Relaxed structures: P6/mmm SrAg5(10-10) on P63/mmc Tm(10-10)

3 cells of SrAg5(10-10) on 4 of Tm(10-10), with [1-210] along [0001]; the film is strained by +4.0% and −3.6% in the plane and −0.1% along its normal. The learned potential PET-MAD placed the film on the substrate, for up to three pairs of terminations. DFT then relaxed up to 6 Å on each side of the interface, with the rest of the substrate held and the rest of the film rigid, and the same atoms of each slab alone.

The interface (45 Ag, 9 Sr and 32 Tm atoms), relaxed in r2SCAN+rVV10:
86
Lattice="0 5.4914 0 -14.1915 0 0 0 0 38.4" pbc="T T F"
Tm -12.429 4.117 6.625
Tm -8.881 4.117 6.625
Tm -5.333 4.117 6.625
Tm -1.786 4.117 6.625
Tm -10.656 1.368 7.781
Tm -7.108 1.368 7.781
Tm -3.56 1.368 7.781
Tm -0.012 1.368 7.781
Tm -10.65 4.117 9.756
Tm -7.102 4.117 9.756
Tm -3.554 4.117 9.756
Tm -0.006 4.117 9.756
Tm -12.423 1.37 10.863
Tm -8.875 1.37 10.863
Tm -5.327 1.37 10.863
Tm -1.779 1.37 10.863
Tm -12.38 4.116 12.845
Tm -1.803 4.117 12.833
Tm -8.846 4.115 13.003
Tm -5.351 4.115 12.98
Tm -14.189 1.371 13.878
Tm -10.638 1.37 14.012
Tm -3.555 1.37 13.989
Tm -7.093 1.368 14.111
Tm 0.001 4.118 15.63
Tm -10.729 4.115 15.944
Tm -3.47 4.116 15.88
Tm -7.076 4.112 16.209
Tm -12.552 1.371 16.948
Tm -1.651 1.373 16.921
Tm -8.983 1.367 17.17
Tm -5.177 1.367 17.154
Ag -14.097 4.107 18.392
Ag -9.318 4.11 18.456
Ag -4.708 4.109 18.451
Ag -7.019 2.739 19.273
Ag -11.655 2.774 19.307
Ag -2.358 2.78 19.325
Ag -11.656 5.444 19.299
Ag -2.358 5.438 19.314
Ag -7.019 5.477 19.271
Ag -14.112 1.361 19.68
Ag -9.371 1.36 20.149
Ag -4.649 1.361 20.113
Sr -14.106 4.106 21.63
Ag -11.806 1.358 21.715
Ag -7.002 1.36 21.732
Ag -2.224 1.357 21.722
Sr -4.646 4.106 21.744
Sr -9.377 4.106 21.756
Ag -14.105 1.359 23.363
Ag -9.375 1.359 23.363
Ag -4.644 1.359 23.363
Ag -11.74 2.732 24.172
Ag -7.01 2.732 24.172
Ag -2.279 2.732 24.172
Ag -11.74 5.478 24.171
Ag -7.01 5.478 24.171
Ag -2.279 5.478 24.171
Ag -14.106 4.105 24.982
Ag -9.375 4.105 24.982
Ag -4.645 4.105 24.982
Sr -14.105 1.359 26.637
Sr -9.375 1.359 26.637
Sr -4.644 1.359 26.637
Ag -11.74 4.105 26.637
Ag -7.01 4.105 26.637
Ag -2.279 4.105 26.637
Ag -14.111 4.104 28.277
Ag -9.381 4.104 28.277
Ag -4.65 4.104 28.277
Ag -11.745 2.734 29.085
Ag -7.014 2.734 29.085
Ag -2.284 2.734 29.085
Ag -11.746 5.469 29.086
Ag -7.016 5.469 29.086
Ag -2.285 5.469 29.086
Ag -14.113 1.364 29.862
Ag -9.382 1.364 29.862
Ag -4.652 1.364 29.862
Ag -11.743 1.361 31.499
Ag -7.013 1.361 31.499
Ag -2.282 1.361 31.499
Sr -14.105 4.107 31.503
Sr -9.374 4.107 31.503
Sr -4.644 4.107 31.503

The strained slab of P6/mmm SrAg5(10-10) alone (45 Ag and 9 Sr atoms), relaxed in r2SCAN+rVV10:
54
Lattice="0 5.4914 0 -14.1915 0 0 0 0 25.92" pbc="T T F"
Ag -14.093 4.103 6.546
Ag -9.362 4.103 6.545
Ag -4.632 4.103 6.545
Ag -11.727 2.756 7.209
Ag -6.997 2.756 7.209
Ag -2.267 2.756 7.208
Ag -11.727 5.449 7.208
Ag -6.997 5.45 7.208
Ag -2.267 5.449 7.208
Ag -14.092 1.357 7.808
Ag -9.362 1.357 7.81
Ag -4.631 1.357 7.808
Ag -11.725 1.357 9.603
Ag -6.994 1.357 9.603
Ag -2.264 1.357 9.602
Sr -14.088 4.102 9.602
Sr -9.36 4.102 9.602
Sr -4.624 4.102 9.601
Ag -14.09 1.356 11.244
Ag -9.359 1.356 11.244
Ag -4.629 1.356 11.244
Ag -11.725 2.729 12.053
Ag -6.994 2.729 12.053
Ag -2.264 2.729 12.053
Ag -11.725 5.474 12.053
Ag -6.994 5.474 12.053
Ag -2.264 5.474 12.053
Ag -14.09 4.101 12.864
Ag -9.36 4.101 12.864
Ag -4.629 4.101 12.864
Sr -14.089 1.355 14.519
Sr -9.359 1.355 14.519
Sr -4.628 1.355 14.519
Ag -11.725 4.102 14.518
Ag -6.994 4.102 14.518
Ag -2.264 4.102 14.518
Ag -14.096 4.1 16.159
Ag -9.365 4.1 16.159
Ag -4.635 4.1 16.159
Ag -11.729 2.73 16.966
Ag -6.999 2.73 16.966
Ag -2.268 2.73 16.966
Ag -11.731 5.466 16.968
Ag -7 5.466 16.968
Ag -2.27 5.466 16.968
Ag -14.097 1.36 17.744
Ag -9.367 1.36 17.744
Ag -4.636 1.36 17.744
Ag -11.728 1.357 19.381
Ag -6.997 1.357 19.381
Ag -2.267 1.357 19.381
Sr -14.089 4.104 19.385
Sr -9.359 4.104 19.385
Sr -4.628 4.104 19.385

The interface (45 Ag, 9 Sr and 32 Tm atoms), relaxed in r2SCAN+rVV10:
86
Lattice="0 5.4914 0 -14.1915 0 0 0 0 40.32" pbc="T T F"
Tm -12.429 4.117 7.12
Tm -8.881 4.117 7.12
Tm -5.333 4.117 7.12
Tm -1.786 4.117 7.12
Tm -10.656 1.368 8.275
Tm -7.108 1.368 8.275
Tm -3.56 1.368 8.275
Tm -0.012 1.368 8.275
Tm -10.65 4.117 10.251
Tm -7.102 4.117 10.251
Tm -3.554 4.117 10.251
Tm -0.006 4.117 10.251
Tm -12.423 1.37 11.358
Tm -8.875 1.37 11.358
Tm -5.327 1.37 11.358
Tm -1.779 1.37 11.358
Tm -12.396 4.113 13.366
Tm -8.854 4.112 13.44
Tm -5.354 4.112 13.44
Tm -1.812 4.113 13.367
Tm -0.008 1.367 14.393
Tm -10.632 1.366 14.488
Tm -3.575 1.366 14.489
Tm -7.103 1.364 14.581
Tm -0.009 4.112 16.219
Tm -10.654 4.11 16.404
Tm -3.554 4.11 16.406
Tm -7.104 4.107 16.632
Tm -12.466 1.365 17.398
Tm -1.742 1.365 17.4
Tm -8.949 1.36 17.63
Tm -5.26 1.36 17.632
Ag -7.108 1.35 20.032
Sr -0.012 4.102 19.966
Ag -11.583 1.348 20.093
Ag -2.639 1.349 20.091
Sr -9.464 4.097 20.136
Sr -4.75 4.097 20.137
Ag -0.016 1.354 21.632
Ag -9.439 1.348 21.845
Ag -4.783 1.349 21.845
Ag -11.86 2.714 22.556
Ag -7.112 2.721 22.562
Ag -2.363 2.713 22.556
Ag -11.863 5.473 22.556
Ag -7.111 5.466 22.563
Ag -2.361 5.472 22.556
Ag -0.016 4.091 23.321
Ag -9.487 4.093 23.373
Ag -4.737 4.093 23.374
Sr -9.477 1.346 25.009
Sr -4.746 1.346 25.009
Sr -0.016 1.346 25.009
Ag -11.842 4.092 25.008
Ag -7.112 4.092 25.008
Ag -2.381 4.092 25.008
Ag -9.477 4.092 26.665
Ag -4.747 4.092 26.665
Ag -0.016 4.092 26.665
Ag -11.842 2.719 27.473
Ag -7.112 2.719 27.473
Ag -2.381 2.719 27.473
Ag -11.842 5.465 27.474
Ag -7.112 5.465 27.474
Ag -2.381 5.465 27.474
Ag -9.477 1.346 28.284
Ag -4.747 1.346 28.284
Ag -0.017 1.346 28.284
Ag -11.844 1.348 29.914
Ag -7.113 1.348 29.914
Ag -2.382 1.348 29.914
Sr -9.481 4.092 29.907
Sr -4.751 4.092 29.907
Sr -0.02 4.092 29.907
Ag -9.48 1.349 31.707
Ag -4.75 1.349 31.707
Ag -0.019 1.349 31.707
Ag -11.846 2.745 32.32
Ag -7.116 2.745 32.32
Ag -2.385 2.745 32.32
Ag -11.845 5.441 32.319
Ag -7.114 5.441 32.319
Ag -2.384 5.441 32.319
Ag -9.482 4.093 32.989
Ag -4.751 4.093 32.989
Ag -0.021 4.093 32.989

The strained slab of P6/mmm SrAg5(10-10) alone (45 Ag and 9 Sr atoms), relaxed in r2SCAN+rVV10:
54
Lattice="0 5.4914 0 -14.1915 0 0 0 0 25.92" pbc="T T F"
Ag -11.847 1.333 6.547
Ag -7.117 1.334 6.547
Ag -2.386 1.331 6.547
Sr -9.483 4.085 6.493
Sr -4.75 4.08 6.493
Sr -0.022 4.082 6.493
Ag -9.481 1.34 8.177
Ag -4.751 1.335 8.178
Ag -0.02 1.336 8.178
Ag -11.847 2.719 8.944
Ag -7.114 2.718 8.945
Ag -2.386 2.719 8.943
Ag -11.845 5.447 8.949
Ag -7.117 5.446 8.947
Ag -2.385 5.447 8.949
Ag -9.481 4.079 9.742
Ag -4.75 4.081 9.743
Ag -0.02 4.08 9.742
Sr -9.479 1.333 11.405
Sr -4.749 1.333 11.405
Sr -0.018 1.333 11.405
Ag -11.845 4.079 11.405
Ag -7.114 4.079 11.405
Ag -2.384 4.079 11.405
Ag -9.479 4.079 13.061
Ag -4.749 4.079 13.061
Ag -0.018 4.079 13.061
Ag -11.845 2.706 13.87
Ag -7.114 2.706 13.87
Ag -2.384 2.706 13.87
Ag -11.845 5.452 13.87
Ag -7.114 5.452 13.87
Ag -2.384 5.452 13.87
Ag -9.48 1.333 14.681
Ag -4.749 1.333 14.681
Ag -0.019 1.333 14.681
Ag -11.846 1.335 16.31
Ag -7.115 1.335 16.31
Ag -2.385 1.335 16.31
Sr -9.484 4.079 16.304
Sr -4.753 4.079 16.304
Sr -0.023 4.079 16.304
Ag -9.482 1.336 18.104
Ag -4.752 1.336 18.104
Ag -0.021 1.336 18.104
Ag -11.849 2.732 18.716
Ag -7.118 2.732 18.716
Ag -2.388 2.732 18.716
Ag -11.847 5.428 18.716
Ag -7.116 5.428 18.716
Ag -2.386 5.428 18.716
Ag -9.484 4.08 19.386
Ag -4.754 4.08 19.386
Ag -0.023 4.08 19.386
